Relaxed structures from a DFT study of cyclo[CH2CHCHCHCHCH] adsorbed on Rh(211)

They can include metastable forms and reference structures, such as a clean host or a free molecule. Learned potentials proposed many of the starting structures, and made any amorphous part.

A slab (C6H7Rh72), relaxed in rev-vdW-DF2 with the first 36 atoms held:
85
Lattice="10.4379 0 0 -2.0876 10.227 0 0 0 25" pbc="T T F"
Rh 9.394 0.852 6
Rh 7.307 2.557 6
Rh 5.219 4.261 6
Rh 3.131 5.966 6
Rh 1.044 7.67 6
Rh -1.044 9.375 6
Rh 3.479 0 6.778
Rh 1.392 1.704 6.778
Rh -0.696 3.409 6.778
Rh 7.654 5.114 6.778
Rh 5.567 6.818 6.778
Rh 3.479 8.523 6.778
Rh 5.915 0.852 7.556
Rh 3.827 2.557 7.556
Rh 1.74 4.261 7.556
Rh -0.348 5.966 7.556
Rh 8.002 7.67 7.556
Rh 5.915 9.375 7.556
Rh 0 0 8.334
Rh 8.35 1.704 8.334
Rh 6.263 3.409 8.334
Rh 4.175 5.114 8.334
Rh 2.088 6.818 8.334
Rh 0 8.523 8.334
Rh 2.436 0.852 9.112
Rh 0.348 2.557 9.112
Rh 8.698 4.261 9.112
Rh 6.611 5.966 9.112
Rh 4.523 7.67 9.112
Rh 2.436 9.375 9.112
Rh 6.959 0 9.89
Rh 4.871 1.704 9.89
Rh 2.783 3.409 9.89
Rh 0.696 5.114 9.89
Rh -1.392 6.818 9.89
Rh 6.959 8.523 9.89
Rh 9.387 0.843 10.658
Rh 7.299 2.543 10.658
Rh 5.209 4.247 10.656
Rh 3.12 5.953 10.664
Rh 1.032 7.656 10.662
Rh -1.056 9.365 10.66
Rh 1.363 1.692 11.422
Rh 9.732 3.383 11.411
Rh 7.646 5.084 11.399
Rh 5.553 6.8 11.39
Rh 3.465 8.508 11.387
Rh 1.366 10.211 11.399
Rh 5.908 0.857 12.181
Rh 3.81 2.569 12.191
Rh 1.736 4.247 12.199
Rh -0.329 5.953 12.195
Rh 8.009 7.662 12.176
Rh 5.917 9.376 12.176
Rh 8.347 1.7 13.039
Rh 6.251 3.412 13.035
Rh 4.18 5.129 13.028
Rh 2.094 6.813 13.041
Rh 0.005 8.508 13.039
Rh 8.344 10.222 13.039
Rh 2.439 0.822 13.686
Rh 8.663 4.266 13.679
Rh 6.596 5.963 13.694
Rh 4.518 7.663 13.691
Rh 2.434 9.354 13.694
Rh 0.327 2.519 13.821
Rh 4.862 1.637 14.405
Rh 8.987 6.796 14.409
Rh 6.921 8.483 14.415
Rh 4.84 10.175 14.415
Rh 2.799 3.367 14.473
Rh 0.641 5.058 14.476
C 0.116 2.525 15.953
H 9.611 1.976 16.086
H 1.464 0.833 16.2
C 0.003 3.962 16.27
C 2.569 2.674 16.49
C 2.474 4.095 16.532
C 1.31 1.847 16.611
H 9.459 4.353 16.554
C 1.168 4.737 16.557
H 3.346 4.696 16.8
H 3.491 2.214 16.865
H 1.079 5.715 17.038
H 1.084 1.704 17.694

A slab (C6H7Rh72), relaxed in rev-vdW-DF2 with the first 36 atoms held:
85
Lattice="10.4379 0 0 -2.0876 10.227 0 0 0 25" pbc="T T F"
Rh 9.394 0.852 6
Rh 7.307 2.557 6
Rh 5.219 4.261 6
Rh 3.131 5.966 6
Rh 1.044 7.67 6
Rh -1.044 9.375 6
Rh 3.479 0 6.778
Rh 1.392 1.704 6.778
Rh -0.696 3.409 6.778
Rh 7.654 5.114 6.778
Rh 5.567 6.818 6.778
Rh 3.479 8.523 6.778
Rh 5.915 0.852 7.556
Rh 3.827 2.557 7.556
Rh 1.74 4.261 7.556
Rh -0.348 5.966 7.556
Rh 8.002 7.67 7.556
Rh 5.915 9.375 7.556
Rh 0 0 8.334
Rh 8.35 1.704 8.334
Rh 6.263 3.409 8.334
Rh 4.175 5.114 8.334
Rh 2.088 6.818 8.334
Rh 0 8.523 8.334
Rh 2.436 0.852 9.112
Rh 0.348 2.557 9.112
Rh 8.698 4.261 9.112
Rh 6.611 5.966 9.112
Rh 4.523 7.67 9.112
Rh 2.436 9.375 9.112
Rh 6.959 0 9.89
Rh 4.871 1.704 9.89
Rh 2.783 3.409 9.89
Rh 0.696 5.114 9.89
Rh -1.392 6.818 9.89
Rh 6.959 8.523 9.89
Rh 9.379 0.838 10.658
Rh 7.295 2.544 10.653
Rh 5.208 4.248 10.657
Rh 3.119 5.952 10.654
Rh 1.033 7.653 10.655
Rh -1.058 9.359 10.659
Rh 1.377 1.692 11.388
Rh 9.718 3.389 11.398
Rh 7.636 5.097 11.402
Rh 5.552 6.797 11.398
Rh 3.466 8.496 11.4
Rh 1.379 10.209 11.389
Rh 5.92 0.847 12.176
Rh 3.827 2.56 12.173
Rh 1.732 4.267 12.178
Rh -0.366 5.973 12.201
Rh 7.998 7.676 12.215
Rh 5.929 9.359 12.204
Rh 0.009 0.009 13.013
Rh 8.353 1.695 13.038
Rh 6.259 3.401 13.039
Rh 4.168 5.112 13.042
Rh 2.073 6.817 13.036
Rh 0.006 8.536 13.016
Rh 2.43 0.849 13.689
Rh 0.345 2.543 13.694
Rh 8.693 4.234 13.695
Rh 6.591 5.939 13.681
Rh 4.503 7.665 13.689
Rh 2.417 9.368 13.692
Rh 4.829 1.662 14.412
Rh 2.749 3.365 14.414
Rh 0.672 5.048 14.41
Rh 4.797 10.205 14.404
Rh 9.037 6.777 14.474
Rh 6.91 8.517 14.548
H -1.49 9.935 16.163
H 6.613 5.607 16.314
C 8.418 8.985 16.27
C -1.229 7.772 16.368
C 6.356 7.744 16.535
H -0.15 7.881 16.517
C 8.569 6.512 16.561
C 7.034 8.995 16.611
H 5.282 7.733 16.736
C 7.086 6.457 16.845
H 6.523 9.929 16.856
H 9.161 5.687 16.968
H 6.942 6.235 17.927

A slab (C6H7Rh72), relaxed in rev-vdW-DF2 with the first 36 atoms held:
85
Lattice="10.4379 0 0 -2.0876 10.227 0 0 0 25" pbc="T T F"
Rh 9.394 0.852 6
Rh 7.307 2.557 6
Rh 5.219 4.261 6
Rh 3.131 5.966 6
Rh 1.044 7.67 6
Rh -1.044 9.375 6
Rh 3.479 0 6.778
Rh 1.392 1.704 6.778
Rh -0.696 3.409 6.778
Rh 7.654 5.114 6.778
Rh 5.567 6.818 6.778
Rh 3.479 8.523 6.778
Rh 5.915 0.852 7.556
Rh 3.827 2.557 7.556
Rh 1.74 4.261 7.556
Rh -0.348 5.966 7.556
Rh 8.002 7.67 7.556
Rh 5.915 9.375 7.556
Rh 0 0 8.334
Rh 8.35 1.704 8.334
Rh 6.263 3.409 8.334
Rh 4.175 5.114 8.334
Rh 2.088 6.818 8.334
Rh 0 8.523 8.334
Rh 2.436 0.852 9.112
Rh 0.348 2.557 9.112
Rh 8.698 4.261 9.112
Rh 6.611 5.966 9.112
Rh 4.523 7.67 9.112
Rh 2.436 9.375 9.112
Rh 6.959 0 9.89
Rh 4.871 1.704 9.89
Rh 2.783 3.409 9.89
Rh 0.696 5.114 9.89
Rh -1.392 6.818 9.89
Rh 6.959 8.523 9.89
Rh 9.388 0.843 10.657
Rh 7.296 2.544 10.656
Rh 5.208 4.253 10.658
Rh 3.125 5.956 10.655
Rh 1.034 7.657 10.655
Rh -1.054 9.359 10.658
Rh 1.377 1.683 11.393
Rh 9.726 3.39 11.391
Rh 7.627 5.099 11.402
Rh 5.529 6.815 11.443
Rh 3.467 8.496 11.415
Rh 1.384 10.196 11.404
Rh 5.928 0.838 12.185
Rh 3.832 2.549 12.175
Rh 1.741 4.26 12.174
Rh -0.356 5.969 12.179
Rh 7.979 7.687 12.2
Rh 5.91 9.363 12.188
Rh 0 0.012 13.032
Rh 8.358 1.7 13.035
Rh 6.269 3.393 13.038
Rh 4.171 5.096 13.022
Rh 2.079 6.81 13.023
Rh -0.009 8.525 13.036
Rh 2.425 0.847 13.697
Rh 0.344 2.549 13.693
Rh 8.699 4.242 13.693
Rh 6.627 5.933 13.693
Rh 2.403 9.381 13.688
Rh 4.493 7.616 13.87
Rh 6.955 0.003 14.439
Rh 4.816 1.688 14.41
Rh 2.747 3.368 14.415
Rh 0.668 5.062 14.414
Rh 9.048 6.755 14.409
Rh 6.985 8.475 14.48
H 3.648 6.146 15.946
C 4.368 6.972 15.925
C 3.84 8.291 16.023
H 6.173 5.787 16.087
H 2.752 8.427 16.067
C 4.681 9.424 16.376
C 6.654 7.867 16.485
C 6.11 9.191 16.511
C 5.711 6.686 16.553
H 6.315 0.022 16.936
H 6.725 10.014 16.88
H 7.625 7.728 16.974
H 5.55 6.402 17.619

A slab (C6H7Rh72), relaxed in rev-vdW-DF2 with the first 36 atoms held:
85
Lattice="10.4379 0 0 -2.0876 10.227 0 0 0 25" pbc="T T F"
Rh 9.394 0.852 6
Rh 7.307 2.557 6
Rh 5.219 4.261 6
Rh 3.131 5.966 6
Rh 1.044 7.67 6
Rh -1.044 9.375 6
Rh 3.479 0 6.778
Rh 1.392 1.704 6.778
Rh -0.696 3.409 6.778
Rh 7.654 5.114 6.778
Rh 5.567 6.818 6.778
Rh 3.479 8.523 6.778
Rh 5.915 0.852 7.556
Rh 3.827 2.557 7.556
Rh 1.74 4.261 7.556
Rh -0.348 5.966 7.556
Rh 8.002 7.67 7.556
Rh 5.915 9.375 7.556
Rh 0 0 8.334
Rh 8.35 1.704 8.334
Rh 6.263 3.409 8.334
Rh 4.175 5.114 8.334
Rh 2.088 6.818 8.334
Rh 0 8.523 8.334
Rh 2.436 0.852 9.112
Rh 0.348 2.557 9.112
Rh 8.698 4.261 9.112
Rh 6.611 5.966 9.112
Rh 4.523 7.67 9.112
Rh 2.436 9.375 9.112
Rh 6.959 0 9.89
Rh 4.871 1.704 9.89
Rh 2.783 3.409 9.89
Rh 0.696 5.114 9.89
Rh -1.392 6.818 9.89
Rh 6.959 8.523 9.89
Rh 9.377 0.84 10.649
Rh 7.301 2.55 10.649
Rh 5.208 4.249 10.65
Rh -1.057 9.363 10.648
Rh 3.115 5.954 10.67
Rh 1.044 7.652 10.662
Rh 1.373 1.681 11.396
Rh 9.722 3.388 11.401
Rh 7.639 5.089 11.399
Rh 5.549 6.796 11.392
Rh 3.453 8.49 11.414
Rh 1.381 10.197 11.401
Rh 5.896 0.834 12.176
Rh 3.824 2.554 12.167
Rh 1.733 4.277 12.193
Rh -0.341 5.971 12.185
Rh 8.017 7.655 12.192
Rh 5.908 9.373 12.174
Rh 8.338 1.696 13.03
Rh 6.247 3.401 13.039
Rh 4.184 5.116 13.027
Rh -0.015 8.524 12.973
Rh 8.344 10.223 13.028
Rh 2.091 6.809 13.27
Rh 2.419 0.846 13.69
Rh 0.327 2.517 13.693
Rh 8.659 4.234 13.694
Rh 6.614 5.956 13.702
Rh 4.559 7.666 13.689
Rh 2.381 9.368 13.787
Rh 4.84 1.683 14.415
Rh 2.754 3.348 14.402
Rh 0.629 4.993 14.44
Rh 6.927 8.5 14.409
Rh 4.848 10.203 14.415
Rh -1.397 6.84 14.467
C 2.187 7.119 15.514
H 3.258 6.922 15.682
C 1.807 8.533 15.665
H -0.034 9.727 15.716
C 1.328 6.064 16.075
C -0.575 7.689 16.227
C 0.415 8.838 16.21
H 2.583 9.101 16.209
C -0.06 6.354 16.373
H 1.832 5.296 16.678
H -1.48 7.912 16.807
H -0.616 5.632 16.975
H 0.539 9.153 17.27

A slab (C6H7Rh72), relaxed in rev-vdW-DF2 with the first 36 atoms held:
85
Lattice="10.4379 0 0 -2.0876 10.227 0 0 0 25" pbc="T T F"
Rh 9.394 0.852 6
Rh 7.307 2.557 6
Rh 5.219 4.261 6
Rh 3.131 5.966 6
Rh 1.044 7.67 6
Rh -1.044 9.375 6
Rh 3.479 0 6.778
Rh 1.392 1.704 6.778
Rh -0.696 3.409 6.778
Rh 7.654 5.114 6.778
Rh 5.567 6.818 6.778
Rh 3.479 8.523 6.778
Rh 5.915 0.852 7.556
Rh 3.827 2.557 7.556
Rh 1.74 4.261 7.556
Rh -0.348 5.966 7.556
Rh 8.002 7.67 7.556
Rh 5.915 9.375 7.556
Rh 0 0 8.334
Rh 8.35 1.704 8.334
Rh 6.263 3.409 8.334
Rh 4.175 5.114 8.334
Rh 2.088 6.818 8.334
Rh 0 8.523 8.334
Rh 2.436 0.852 9.112
Rh 0.348 2.557 9.112
Rh 8.698 4.261 9.112
Rh 6.611 5.966 9.112
Rh 4.523 7.67 9.112
Rh 2.436 9.375 9.112
Rh 6.959 0 9.89
Rh 4.871 1.704 9.89
Rh 2.783 3.409 9.89
Rh 0.696 5.114 9.89
Rh -1.392 6.818 9.89
Rh 6.959 8.523 9.89
Rh 9.383 0.844 10.66
Rh 7.3 2.549 10.659
Rh 5.213 4.249 10.66
Rh 3.119 5.952 10.659
Rh 1.032 7.655 10.669
Rh -1.054 9.36 10.659
Rh 1.368 1.686 11.396
Rh 9.714 3.399 11.423
Rh 7.65 5.084 11.423
Rh 5.553 6.791 11.396
Rh 3.466 8.507 11.386
Rh 1.379 10.211 11.386
Rh 5.916 0.854 12.176
Rh 3.821 2.558 12.173
Rh 1.733 4.268 12.183
Rh -0.349 5.965 12.215
Rh 8.01 7.665 12.183
Rh 5.918 9.369 12.173
Rh 8.344 1.701 13.043
Rh 6.26 3.402 13.043
Rh 4.165 5.117 13.035
Rh 2.084 6.823 13.042
Rh 0.006 8.52 13.042
Rh -2.082 10.218 13.035
Rh 2.437 0.831 13.692
Rh 0.363 2.509 13.681
Rh 6.561 5.971 13.681
Rh 4.502 7.667 13.692
Rh 2.426 9.364 13.691
Rh 8.676 4.234 13.846
Rh 4.839 1.653 14.415
Rh 2.783 3.344 14.4
Rh 6.895 8.509 14.4
Rh 4.827 10.185 14.415
Rh 0.694 5.024 14.463
Rh 8.959 6.798 14.463
C 8.811 4.4 16.038
H 8.132 3.569 16.269
C -0.2 4.184 16.279
C 8.315 5.755 16.279
H 0.131 3.149 16.415
H 7.236 5.874 16.416
C 0.691 5.249 16.597
C -1.256 6.84 16.597
H 0.829 7.404 16.64
H 1.676 4.98 16.992
C 0.172 6.601 17.016
H 8.722 7.752 16.992
H 0.23 6.671 18.127
